Relaxed crystal structures

CaSbS2F (P4/nmm), relaxed in vdW-DF3-opt2:
{"group": "P4/nmm", "origin": 2, "cell": {"a": 3.871, "c": 13.528}, "sites": [["Ca", "2c", 0.25, 0.25, 0.0986], ["Sb", "2c", 0.25, 0.25, 0.6358], ["S", "2c", 0.25, 0.25, 0.3853], ["S", "2c", 0.25, 0.25, 0.8144], ["F", "2a", 0.75, 0.25, 0]]}

BaSbTe2F (P4/nmm), relaxed in vdW-DF3-opt2:
{"group": "P4/nmm", "origin": 2, "cell": {"a": 4.396, "c": 15.737}, "sites": [["Ba", "2c", 0.25, 0.25, 0.0946], ["Sb", "2c", 0.25, 0.25, 0.6253], ["Te", "2c", 0.25, 0.25, 0.4019], ["Te", "2c", 0.25, 0.25, 0.802], ["F", "2a", 0.75, 0.25, 0]]}

BaSbTe2F (P21/m), relaxed in vdW-DF3-opt2:
{"group": "P2_1/m", "cell": {"a": 4.48, "b": 4.397, "c": 15.702, "beta": 87.66}, "sites": [["Ba", "2e", 0.2379, 0.25, 0.0937], ["Sb", "2e", 0.3153, 0.25, 0.629], ["Te", "2e", 0.2493, 0.25, 0.4003], ["Te", "2e", 0.2759, 0.25, 0.8059], ["F", "2e", 0.751, 0.25, 0.0008]]}

BaBiTe2F (P21/m), relaxed in vdW-DF3-opt2:
{"group": "P2_1/m", "cell": {"a": 4.488, "b": 4.466, "c": 15.825, "beta": 88.18}, "sites": [["Ba", "2e", 0.2404, 0.25, 0.0916], ["Bi", "2e", 0.2977, 0.25, 0.6285], ["Te", "2e", 0.2374, 0.25, 0.405], ["Te", "2e", 0.2704, 0.25, 0.8092], ["F", "2e", 0.7507, 0.25, 0.0001]]}
